Relaxed structures from a DFT study of interstitial H near the interface of nitrided SiO2 on the polar faces of 4H-SiC

They can include metastable forms and reference structures, such as a clean host or a free molecule. Learned potentials proposed many of the starting structures, and made any amorphous part.

A periodic cell (C83H4N13O62Si122, charge +1), relaxed in r2SCAN:
284
Lattice="11.0972 0 0 -0.4268 11.089 0 -0.4669 -0.38 26.8402" pbc="T T T"
C 7.971 0.699 0.555
C 2.014 2.064 0.725
C 3.276 7.291 0.697
C 0.198 7.948 0.684
C 10.113 2.942 0.797
C 6.334 6.521 0.759
N 4.981 1.387 0.935
C 1.192 5.063 0.877
N 8.35 8.792 0.899
N 5.38 9.575 0.878
N 10.521 10.978 0.907
N 7.072 3.615 0.972
N 4.167 4.292 0.987
N 9.228 5.832 1.016
N 2.423 10.258 0.952
Si 9.707 1.142 1.317
Si 6.658 1.91 1.349
Si 5.008 7.859 1.283
Si 1.972 8.556 1.329
Si 10.023 9.293 1.292
Si 7.079 10.014 1.263
Si 1.552 0.334 1.368
Si 3.733 2.597 1.375
Si 0.743 3.336 1.431
Si 8.756 4.143 1.427
Si 5.818 4.785 1.435
Si 2.92 5.523 1.435
Si 8.028 7.083 1.418
Si 4.111 10.768 1.366
Si -0.183 6.256 1.47
C 9.648 1.148 3.226
C 6.673 1.872 3.249
C 4.96 7.785 3.205
C 1.957 8.51 3.235
C 10.091 9.251 3.219
C 7.093 10.042 3.196
C 1.54 0.395 3.262
C 3.674 2.606 3.274
C 0.709 3.346 3.305
C 8.797 4.099 3.304
C 5.82 4.842 3.31
C 2.844 5.577 3.307
C -0.154 6.3 3.327
C 7.948 7.069 3.294
C 4.103 10.749 3.257
Si 6.236 0.156 3.878
Si 3.246 0.886 3.899
Si 0.26 1.621 3.896
Si 8.368 2.368 3.894
Si 5.384 3.104 3.905
Si 2.412 3.844 3.924
Si 10.509 4.575 3.93
Si 7.521 5.34 3.926
Si 4.542 6.077 3.91
Si 1.552 6.801 3.914
Si 9.656 7.551 3.913
Si 6.662 8.311 3.862
Si 3.672 9.021 3.863
Si 0.685 9.756 3.878
Si 8.8 10.503 3.85
C 6.221 0.161 5.783
C 3.233 0.897 5.801
C 0.245 1.633 5.798
C 8.356 2.373 5.796
C 5.368 3.114 5.803
C 2.388 3.857 5.817
C 10.496 4.589 5.82
C 7.506 5.34 5.814
C 4.52 6.084 5.805
C 1.534 6.815 5.811
C 9.641 7.556 5.808
C 6.642 8.303 5.773
C 3.658 9.028 5.776
C 0.676 9.767 5.787
C 8.784 10.507 5.766
Si 1.526 0.404 6.414
Si 9.633 1.14 6.407
Si 6.644 1.882 6.413
Si 3.659 2.621 6.427
Si 0.678 3.359 6.428
Si 8.781 4.102 6.42
Si 5.792 4.846 6.419
Si 2.811 5.586 6.43
Si -0.176 6.323 6.425
Si 7.923 7.07 6.413
Si 4.938 7.808 6.411
Si 1.955 8.541 6.418
Si 10.063 9.283 6.407
Si 7.071 10.022 6.398
Si 4.086 10.754 6.41
C 1.514 0.416 8.318
C 9.621 1.149 8.307
C 6.625 1.893 8.307
C 3.638 2.631 8.325
C 0.663 3.369 8.327
C 8.766 4.112 8.308
C 5.77 4.851 8.309
C 2.792 5.589 8.326
C -0.19 6.33 8.319
C 7.909 7.074 8.309
C 4.92 7.81 8.306
C 1.94 8.549 8.322
C 10.05 9.291 8.304
C 7.054 10.026 8.297
C 4.071 10.763 8.316
Si 10.906 -0.079 8.931
Si 7.903 0.661 8.919
Si 4.914 1.406 8.945
Si 10.044 2.882 8.922
Si 7.051 3.624 8.923
Si 4.065 4.355 8.95
Si 9.196 5.843 8.932
Si 6.193 6.579 8.932
Si 0.226 8.058 8.941
Si 8.337 8.804 8.922
Si 5.346 9.527 8.941
Si 2.362 10.275 8.945
Si 1.934 2.138 8.961
Si 1.084 5.099 8.952
Si 3.218 7.313 8.953
C 10.897 -0.068 10.845
C 7.882 0.67 10.819
C 4.889 1.423 10.849
C 10.028 2.89 10.819
C 7.037 3.637 10.809
C 4.048 4.359 10.849
C 9.19 5.853 10.831
C 6.176 6.582 10.829
C 0.209 8.07 10.845
C 8.325 8.819 10.815
C 5.324 9.525 10.85
C 1.909 2.145 10.898
C 1.071 5.107 10.868
C 3.198 7.311 10.858
C 2.35 10.279 10.862
Si 9.592 1.162 11.391
Si 6.602 1.922 11.432
Si 8.741 4.125 11.417
Si 7.889 7.091 11.408
Si 7.03 10.031 11.445
Si 1.504 0.405 11.482
Si 3.613 2.662 11.527
Si 0.618 3.396 11.463
Si 5.751 4.857 11.45
Si 2.784 5.583 11.5
Si -0.203 6.351 11.488
Si 4.897 7.792 11.502
Si 1.915 8.545 11.468
Si 10.022 9.302 11.46
Si 4.063 10.784 11.46
C 9.581 1.167 13.299
C 6.596 1.931 13.3
C 8.717 4.132 13.297
C 5.744 4.862 13.344
C 7.875 7.099 13.259
C 1.915 8.56 13.339
C 7.016 10.043 13.331
C 4.057 10.798 13.341
C 0.562 3.41 13.443
C 2.779 5.57 13.391
C -0.193 6.375 13.401
C 4.875 7.78 13.448
C 9.993 9.33 13.37
C 3.578 2.69 13.454
C 1.496 0.397 13.557
Si 0.18 1.654 13.69
Si 7.438 5.384 13.842
Si 6.186 0.206 13.94
Si 8.296 2.426 13.901
Si 9.547 7.609 13.924
Si 3.619 9.085 13.931
Si 8.696 10.542 13.947
Si 5.342 3.165 14.012
Si 10.35 4.685 13.995
Si 1.584 6.831 14.035
Si 6.607 8.308 13.979
Si 3.26 0.949 14.054
Si 4.47 6.013 14.098
Si 0.587 9.685 14.075
Si 2.243 3.941 14.155
O 8.361 2.221 15.528
O 7.54 5.499 15.464
H 6.652 8.318 15.455
O 10.05 4.902 15.62
N 9.335 7.595 15.632
O 3.428 9.239 15.556
O 8.521 10.755 15.579
N 6.277 0.423 15.68
O 3.591 1.014 15.672
O 4.554 5.633 15.733
N 2.027 6.921 15.746
N 5.375 3.097 15.77
N 0.575 9.231 15.767
C 1.71 4.152 16.031
Si 7.898 0.784 16.18
H 0.909 3.428 16.211
Si 8.93 5.994 16.165
Si 2.125 8.567 16.237
Si 5.044 1.462 16.315
H 2.518 3.796 16.671
Si -0.576 8.257 16.679
Si 5.075 4.471 16.786
Si 1.316 5.824 16.931
O 0.027 6.83 17.242
O 7.965 0.931 17.747
O 8.594 6.065 17.714
O 6.163 5.13 17.787
O 2.229 8.712 17.802
O 4.958 1.449 17.929
O 4.028 3.86 17.928
O 10.039 8.994 18.036
Si 7.182 6.152 18.504
O 1.58 5.547 18.572
O 6.557 7.652 18.56
O 0.659 0.103 18.692
Si 4.082 2.499 18.831
O 2.619 1.834 19.06
Si 7.832 0.297 19.224
Si 10.244 10.085 19.206
O 6.238 10.251 19.219
Si 2.648 8.777 19.345
O 4.216 8.439 19.445
Si 5.805 8.711 19.54
O 8.823 10.717 19.546
Si 1.909 0.518 19.656
O 2.476 10.321 19.811
O 7.648 5.702 19.97
Si 0.94 6.222 19.959
O 1.638 7.712 20.043
O 10.391 6.029 20.059
O 7.641 1.58 20.176
O 4.745 2.732 20.267
Si 9.041 5.388 20.748
O -0.3 9.557 20.66
O 9.127 3.759 20.871
O 6.209 8.399 21.064
O 1.308 0.746 21.156
Si 8.095 2.599 21.36
O 1.392 5.564 21.381
Si 5.277 2.55 21.78
O 6.717 3.292 21.885
Si 0.231 10.515 21.881
O 7.656 10.371 22.057
O 5.563 0.998 22.157
O 8.763 6.012 22.21
Si 6.658 9.148 22.409
O 8.794 1.742 22.544
O 10.552 -0.165 22.849
O 4.158 3.058 22.815
O 1.335 9.824 22.838
Si 9.009 0.206 23.012
Si 1.427 5.728 22.989
O 5.405 9.742 23.238
O 7.445 8.087 23.287
Si 7.852 6.546 23.422
O 2.434 6.91 23.437
Si 5.346 0.164 23.526
O 1.986 4.333 23.551
O 6.509 5.662 23.663
O 0.03 6.043 23.739
O 3.778 0.171 23.822
Si 3.318 3.613 24.074
Si 2.103 10.319 24.181
O 8.58 -0.102 24.559
O 4.667 7.28 24.683
O 6.145 0.815 24.796
O 4.325 4.637 24.822
Si 5.404 5.84 24.825
O 8.737 6.558 24.754
Si 3.071 7.497 24.794
O 2.662 9.035 24.971
O 1.576 0.118 25.132
O 2.725 2.5 25.096
Si 10.202 6.022 25.072
O -0.013 2.147 25.211
O 8.311 2.292 25.323
Si 7.612 0.809 25.509
O 9.978 4.447 25.454
Si 1.467 1.642 25.682
Si 9.754 2.883 25.808
O 2.579 6.672 26.115
O -0.248 7.121 26.12
O 6.211 5.887 26.222
H 0.775 4.683 26.627

A periodic cell (C83H4N13O62Si122, net moment 1 μB), relaxed in r2SCAN:
284
Lattice="11.0972 0 0 -0.4268 11.089 0 -0.4669 -0.38 26.8402" pbc="T T T"
C 7.99 0.702 0.545
C 2.031 2.058 0.713
C 3.29 7.287 0.695
C 0.211 7.945 0.687
C 10.134 2.938 0.799
C 6.344 6.512 0.755
N 5.009 1.375 0.926
C 1.22 5.056 0.865
N 8.379 8.783 0.888
N 5.41 9.563 0.867
N 2.454 10.246 0.942
N 10.547 10.968 0.899
N 7.099 3.605 0.975
N 4.199 4.282 0.974
N 9.255 5.82 1.008
Si 9.733 1.133 1.309
Si 5.032 7.849 1.28
Si 1.998 8.548 1.334
Si 10.05 9.285 1.298
Si 7.108 10.005 1.254
Si 1.581 0.322 1.36
Si 6.685 1.9 1.354
Si 3.762 2.586 1.363
Si 0.768 3.33 1.428
Si 8.781 4.133 1.435
Si 5.847 4.774 1.439
Si 2.949 5.512 1.427
Si 8.053 7.072 1.404
Si 4.143 10.755 1.362
Si -0.154 6.246 1.467
C 1.583 0.375 3.25
C 9.689 1.13 3.215
C 6.715 1.853 3.245
C 4.999 7.767 3.198
C 1.997 8.492 3.231
C 10.131 9.234 3.213
C 7.135 10.024 3.185
C 4.147 10.729 3.249
C 3.717 2.588 3.26
C 0.751 3.33 3.295
C 8.837 4.083 3.302
C 5.861 4.824 3.306
C 2.887 5.559 3.296
C -0.114 6.281 3.319
C 7.986 7.051 3.28
Si 8.844 10.483 3.846
Si 6.282 0.136 3.876
Si 3.292 0.866 3.891
Si 0.305 1.601 3.887
Si 8.413 2.349 3.892
Si 5.43 3.085 3.901
Si 2.458 3.824 3.917
Si 10.553 4.556 3.927
Si 7.563 5.322 3.925
Si 4.587 6.057 3.908
Si 1.596 6.78 3.91
Si 9.697 7.532 3.908
Si 6.705 8.291 3.858
Si 3.716 9.001 3.862
Si 0.728 9.736 3.874
C 6.284 0.133 5.777
C 3.297 0.868 5.786
C 0.306 1.603 5.781
C 8.418 2.346 5.786
C 5.434 3.087 5.791
C 2.451 3.827 5.802
C 10.556 4.561 5.808
C 7.565 5.315 5.808
C 4.583 6.054 5.799
C 1.594 6.782 5.8
C 9.698 7.527 5.796
C 6.703 8.274 5.766
C 3.719 8.998 5.769
C 0.734 9.733 5.772
C 8.844 10.476 5.754
Si 1.589 0.368 6.4
Si 9.697 1.108 6.397
Si 6.711 1.856 6.413
Si 3.73 2.593 6.417
Si 0.741 3.328 6.417
Si 8.842 4.075 6.415
Si 5.859 4.816 6.424
Si 2.877 5.554 6.425
Si -0.118 6.293 6.42
Si 7.987 7.041 6.417
Si 5.002 7.777 6.412
Si 2.015 8.507 6.414
Si 10.125 9.251 6.405
Si 7.135 9.991 6.397
Si 4.15 10.724 6.405
C 1.594 0.366 8.284
C 9.696 1.104 8.281
C 6.71 1.861 8.303
C 3.733 2.597 8.3
C 0.742 3.328 8.301
C 8.842 4.079 8.293
C 5.858 4.813 8.314
C 2.877 5.55 8.31
C -0.119 6.293 8.304
C 7.991 7.036 8.311
C 5.001 7.769 8.302
C 2.014 8.504 8.307
C 10.127 9.251 8.296
C 7.134 9.985 8.288
C 4.151 10.724 8.3
Si -0.109 -0.115 8.923
Si 7.984 0.62 8.918
Si 5.003 1.363 8.937
Si 2.032 2.083 8.914
Si 10.113 2.836 8.897
Si 7.146 3.588 8.944
Si 1.166 5.067 8.93
Si 9.277 5.797 8.942
Si 6.281 6.54 8.943
Si 3.296 7.274 8.947
Si 0.303 8.014 8.944
Si 8.42 8.765 8.931
Si 5.427 9.488 8.934
Si 2.443 10.227 8.936
Si 4.155 4.32 8.953
C -0.102 -0.11 10.819
C 7.975 0.62 10.803
C 4.999 1.367 10.834
C 2.042 2.072 10.791
C 10.107 2.829 10.763
C 7.161 3.595 10.847
C 1.165 5.062 10.818
C 9.283 5.797 10.846
C 6.285 6.541 10.839
C 3.289 7.267 10.845
C 0.294 8.012 10.848
C 8.421 8.772 10.825
C 5.418 9.477 10.833
C 2.444 10.216 10.835
C 4.162 4.325 10.859
Si 0.731 3.297 11.316
Si 9.69 1.113 11.399
Si 6.71 1.869 11.441
Si 7.998 7.044 11.44
Si 7.119 9.989 11.441
Si 4.15 10.723 11.45
Si 1.609 0.365 11.472
Si 3.717 2.602 11.475
Si 8.89 4.067 11.478
Si 5.881 4.819 11.485
Si 2.865 5.547 11.486
Si -0.111 6.281 11.497
Si 4.992 7.748 11.486
Si 2 8.492 11.472
Si 10.127 9.272 11.46
C 0.732 3.243 13.102
C 9.665 1.106 13.261
C 6.705 1.886 13.311
C 8.008 7.058 13.304
C 7.097 9.991 13.328
C 4.147 10.719 13.339
C 1.628 0.347 13.413
C 3.712 2.623 13.387
C 8.947 4.065 13.427
C 5.923 4.834 13.399
C 2.855 5.534 13.392
C -0.106 6.289 13.433
C 4.976 7.726 13.41
C 1.989 8.484 13.355
C 10.118 9.309 13.366
Si 0.284 1.588 13.844
Si 6.261 0.16 13.941
Si 8.431 2.35 13.928
Si 2.299 3.808 13.934
Si 3.696 8.993 13.923
Si 8.78 10.518 13.924
Si 3.338 0.888 13.991
Si 5.448 3.128 13.997
Si -0.303 4.481 14.007
Si 7.674 5.34 13.95
Si 4.568 5.972 14.046
Si 9.684 7.597 13.956
Si 6.699 8.258 13.968
Si 0.733 9.724 14.041
Si 1.594 6.759 14.08
C 1.113 4.009 15.429
H 6.707 8.26 15.449
O 3.494 8.977 15.546
O 3.632 0.971 15.621
O 8.419 2.167 15.565
O 7.919 5.513 15.567
O 8.541 10.716 15.56
N 6.298 0.409 15.686
O 4.542 5.676 15.687
N 9.499 7.835 15.664
H 0.786 3.016 15.763
N 5.391 3.105 15.76
N 0.742 9.486 15.797
N 1.621 6.872 15.856
Si 7.926 0.737 16.189
Si 5.052 1.464 16.291
H 1.443 4.516 16.334
Si 2.134 8.497 16.294
Si 8.935 6.413 16.455
Si 5.016 4.504 16.732
Si -0.618 8.845 16.683
O 10.286 5.536 16.767
Si 0.586 6.317 17.17
O 6.117 5.198 17.712
O 8.144 6.904 17.747
O 0.038 7.762 17.715
O 7.912 0.851 17.769
O 3.921 3.94 17.831
O 2.602 8.482 17.821
O 9.776 9.767 17.812
O 4.883 1.513 17.907
Si 6.832 6.393 18.531
O 1.149 5.715 18.595
O 5.866 7.679 18.727
Si 3.988 2.598 18.751
O 0.233 0.729 18.871
O 2.493 2.032 18.969
Si 9.995 10.513 19.225
Si 7.603 0.385 19.276
O 5.997 10.357 19.33
O 2.025 10.469 19.346
Si 2.437 8.906 19.358
Si 1.692 0.792 19.58
O 8.972 -0.263 19.796
Si 5.487 8.864 19.766
O 7.431 5.838 19.919
Si 0.67 6.415 20.018
O 3.9 8.844 20.034
O 7.408 1.745 20.125
O 10.129 6.245 20.106
O 1.405 7.881 20.088
O 4.624 2.799 20.215
O -0.385 9.846 20.558
Si 8.796 5.539 20.737
O 8.917 3.909 20.844
O 1.42 0.893 21.19
O 6.193 8.469 21.159
Si 7.915 2.722 21.327
O 1.185 5.687 21.378
Si 5.128 2.617 21.737
Si 0.206 10.697 21.832
O 6.544 3.394 21.893
O 5.445 1.077 22.157
O 8.564 6.142 22.21
O 7.588 10.434 22.163
O 8.648 1.849 22.485
Si 6.598 9.216 22.516
O 3.985 3.119 22.748
O 10.52 0.06 22.779
O 1.258 9.918 22.792
Si 8.963 0.342 22.998
Si 1.292 5.794 22.983
O 5.313 9.821 23.282
O 2.349 6.927 23.441
Si 5.278 0.252 23.541
O 1.831 4.379 23.52
Si 7.726 6.612 23.487
O 7.338 8.166 23.45
O 6.392 5.709 23.662
O -0.098 6.133 23.726
O 3.714 0.239 23.865
Si 3.179 3.668 24.026
Si 2.035 10.365 24.151
O 8.612 0.025 24.565
O 4.59 7.322 24.698
O 6.131 0.891 24.785
O 4.191 4.688 24.771
Si 5.294 5.864 24.827
O 8.635 6.53 24.802
Si 2.992 7.529 24.787
O 2.575 9.066 24.922
O 1.505 0.134 25.123
O 2.639 2.545 25.06
Si 10.127 6.053 25.089
O -0.057 2.158 25.207
O 8.268 2.378 25.351
Si 7.596 0.877 25.514
O 9.989 4.471 25.459
Si 1.423 1.656 25.677
Si 9.735 2.914 25.821
O 2.524 6.708 26.117
O -0.289 7.146 26.116
O 6.129 5.855 26.205
H 0.797 4.682 26.615

A periodic cell (C83H4N13O62Si122, charge -1), relaxed in r2SCAN:
284
Lattice="11.0972 0 0 -0.4268 11.089 0 -0.4669 -0.38 26.8402" pbc="T T T"
C 8.005 0.713 0.554
C 2.049 2.068 0.722
C 6.359 6.519 0.747
C 3.306 7.291 0.686
C 0.225 7.951 0.679
C 10.152 2.947 0.807
N 5.025 1.386 0.933
C 1.236 5.063 0.872
N 8.394 8.792 0.89
N 5.425 9.573 0.87
N 2.469 10.257 0.945
N 10.563 10.978 0.905
N 7.116 3.615 0.98
N 4.214 4.291 0.978
N 9.269 5.827 1.008
Si 9.75 1.143 1.32
Si 5.046 7.857 1.279
Si 2.013 8.556 1.328
Si 10.065 9.294 1.303
Si 7.124 10.015 1.262
Si 1.597 0.333 1.371
Si 6.701 1.911 1.365
Si 3.778 2.596 1.375
Si 0.785 3.339 1.44
Si 8.798 4.142 1.443
Si 5.863 4.784 1.444
Si 2.964 5.521 1.435
Si 8.068 7.08 1.406
Si 4.158 10.766 1.37
Si -0.139 6.254 1.469
C 9.704 1.143 3.223
C 5.013 7.777 3.197
C 2.01 8.502 3.228
C 10.146 9.245 3.217
C 7.15 10.037 3.189
C 1.597 0.388 3.257
C 6.73 1.865 3.253
C 3.73 2.599 3.268
C 0.765 3.341 3.305
C 8.853 4.095 3.308
C 5.876 4.835 3.31
C 2.901 5.57 3.301
C -0.1 6.293 3.321
C 8 7.061 3.281
C 4.161 10.742 3.253
Si 6.296 0.148 3.885
Si 3.305 0.877 3.903
Si 0.32 1.613 3.903
Si 8.428 2.361 3.905
Si 5.442 3.096 3.913
Si 2.471 3.836 3.93
Si 10.568 4.568 3.939
Si 7.578 5.333 3.934
Si 4.6 6.068 3.915
Si 1.609 6.793 3.917
Si 9.712 7.543 3.916
Si 6.72 8.303 3.863
Si 3.729 9.012 3.865
Si 0.743 9.748 3.883
Si 8.859 10.497 3.858
C 6.296 0.146 5.78
C 3.307 0.881 5.794
C 0.32 1.619 5.795
C 8.433 2.36 5.795
C 5.443 3.098 5.8
C 2.461 3.841 5.813
C 10.571 4.576 5.819
C 7.581 5.327 5.814
C 4.594 6.067 5.801
C 1.606 6.799 5.804
C 9.713 7.542 5.802
C 6.717 8.288 5.766
C 3.731 9.011 5.766
C 0.748 9.752 5.78
C 8.859 10.494 5.764
Si 1.601 0.388 6.425
Si 9.712 1.127 6.423
Si 6.725 1.868 6.423
Si 3.735 2.604 6.436
Si 0.753 3.343 6.443
Si 8.859 4.087 6.435
Si 5.87 4.829 6.43
Si 2.886 5.569 6.438
Si -0.102 6.307 6.438
Si 8.001 7.056 6.425
Si 5.014 7.791 6.415
Si 2.028 8.524 6.424
Si 10.14 9.268 6.418
Si 7.149 10.007 6.407
Si 4.161 10.736 6.413
C 1.603 0.392 8.311
C 9.715 1.13 8.308
C 6.725 1.875 8.303
C 3.731 2.605 8.316
C 0.751 3.346 8.325
C 8.86 4.091 8.311
C 5.868 4.827 8.308
C 2.881 5.566 8.316
C -0.103 6.308 8.319
C 8.003 7.053 8.31
C 5.013 7.787 8.295
C 2.025 8.526 8.311
C 10.141 9.271 8.304
C 7.148 10.006 8.292
C 4.16 10.736 8.299
Si 8.003 0.642 8.937
Si 5.016 1.375 8.941
Si 7.156 3.602 8.948
Si 6.289 6.556 8.938
Si 8.433 8.784 8.936
Si 5.44 9.504 8.938
Si -0.098 -0.097 8.955
Si 2.026 2.112 8.975
Si 10.137 2.86 8.956
Si 4.16 4.332 8.952
Si 1.175 5.073 8.97
Si 9.289 5.814 8.953
Si 3.308 7.292 8.951
Si 0.316 8.034 8.956
Si 2.451 10.249 8.954
C 8.002 0.645 10.818
C 5.016 1.376 10.815
C 10.136 2.865 10.837
C 7.164 3.611 10.835
C 4.164 4.33 10.83
C 9.293 5.819 10.846
C 6.29 6.554 10.822
C 3.302 7.285 10.834
C 8.434 8.794 10.82
C 5.436 9.494 10.829
C 2.45 10.245 10.848
C -0.094 -0.092 10.851
C 2.022 2.109 10.873
C 1.174 5.073 10.86
C 0.307 8.036 10.852
Si 6.72 1.885 11.44
Si 8.002 7.065 11.421
Si 7.137 10.012 11.444
Si 4.166 10.743 11.446
Si 1.61 0.384 11.528
Si 9.713 1.142 11.455
Si 3.734 2.615 11.49
Si 0.746 3.353 11.522
Si 8.877 4.096 11.496
Si 5.864 4.826 11.455
Si 2.887 5.548 11.498
Si -0.097 6.305 11.506
Si 5.003 7.763 11.481
Si 2.02 8.51 11.47
Si 10.135 9.286 11.483
C 9.707 1.143 13.321
C 6.726 1.898 13.304
C 3.757 2.604 13.338
C 5.876 4.832 13.336
C 8.001 7.079 13.266
C 2.016 8.496 13.344
C 7.122 10.019 13.322
C 4.165 10.732 13.324
C 0.728 3.346 13.382
C 8.878 4.117 13.432
C 2.898 5.537 13.351
C -0.093 6.327 13.413
C 4.998 7.746 13.4
C 10.117 9.307 13.398
C 1.618 0.363 13.473
Si 6.276 0.176 13.925
Si 8.431 2.376 13.943
Si 7.566 5.372 13.887
Si 9.677 7.574 13.941
Si 3.723 9.015 13.908
Si 8.802 10.54 13.95
Si 3.354 0.907 13.981
Si 0.31 1.636 14.008
Si 5.445 3.123 13.969
Si 4.567 5.986 14.031
Si 1.662 6.737 14.019
Si 6.714 8.286 13.952
Si 10.629 4.6 14.108
Si 0.743 9.697 14.068
Si 2.443 3.813 14.205
H 6.733 8.313 15.43
H 0.253 1.617 15.492
O 7.53 5.644 15.491
O 3.542 9.03 15.537
O 3.646 0.948 15.609
O 8.417 2.172 15.581
O 8.552 10.705 15.591
N 6.309 0.407 15.67
N 5.407 3.096 15.739
O 4.606 5.699 15.674
N 9.474 7.65 15.656
N 1.865 6.784 15.775
N 0.753 9.294 15.806
C -0.27 4.721 16.096
Si 7.927 0.733 16.185
Si 5.056 1.461 16.264
Si 2.225 8.411 16.25
H -0.004 3.707 16.411
Si 8.67 6.324 16.423
Si 4.971 4.477 16.702
Si -0.542 8.523 16.687
O 9.601 5.05 16.825
Si 0.888 5.96 16.966
O 0.045 7.269 17.539
O 7.955 6.962 17.701
O 7.899 0.814 17.769
O 3.872 3.89 17.802
O 6.039 5.125 17.77
O 2.633 8.378 17.796
O 4.871 1.482 17.881
O 9.982 9.417 17.909
O 1.284 5.489 18.541
Si 6.732 6.349 18.551
Si 3.92 2.536 18.695
O 5.714 7.582 18.815
O 0.114 0.605 18.882
O 2.423 1.936 18.87
Si 7.58 0.245 19.234
Si 9.983 10.313 19.237
Si 2.377 8.829 19.306
O 5.901 10.295 19.28
O 1.91 10.373 19.251
Si 1.615 0.713 19.505
O 8.462 10.513 19.661
Si 5.383 8.829 19.788
O 7.432 5.811 19.902
Si 0.691 6.268 19.88
O 10.153 6.078 20.003
O 1.316 7.787 19.955
O 3.795 8.831 20.078
O 7.459 1.567 20.153
O 4.519 2.686 20.192
O -0.427 9.776 20.644
Si 8.807 5.444 20.668
O 8.889 3.812 20.77
O 1.42 0.839 21.128
O 6.115 8.501 21.182
Si 7.897 2.637 21.289
O 1.2 5.653 21.322
Si 5.09 2.541 21.689
O 6.507 3.326 21.786
Si 0.205 10.687 21.844
O 5.439 1.017 22.155
O 8.611 6.034 22.164
O 7.65 10.406 22.153
O 8.616 1.84 22.513
Si 6.636 9.208 22.515
O 3.994 3.066 22.741
O 10.546 0.112 22.801
O 1.265 9.928 22.812
Si 1.313 5.775 22.923
Si 8.976 0.34 23.011
Si 7.775 6.552 23.426
O 2.369 6.905 23.407
O 7.406 8.11 23.365
O 5.412 9.822 23.373
O 1.857 4.365 23.48
Si 5.311 0.239 23.57
O 6.426 5.676 23.643
O -0.061 6.117 23.705
O 3.75 0.198 23.904
Si 3.196 3.652 24.004
Si 2.051 10.348 24.172
O 8.61 0.016 24.574
O 4.219 4.67 24.74
O 4.606 7.301 24.657
O 6.146 0.934 24.797
Si 5.321 5.848 24.803
O 8.669 6.496 24.755
Si 3.006 7.497 24.763
O 2.57 9.028 24.922
O 1.533 0.127 25.147
O 2.649 2.545 25.055
Si 10.164 6.046 25.067
O -0.038 2.146 25.216
O 8.297 2.382 25.356
Si 7.611 0.889 25.524
O 10.032 4.469 25.463
Si 1.444 1.654 25.687
Si 9.763 2.916 25.83
O 2.558 6.682 26.107
O -0.279 7.15 26.104
O 6.139 5.859 26.194
H 0.816 4.686 26.623
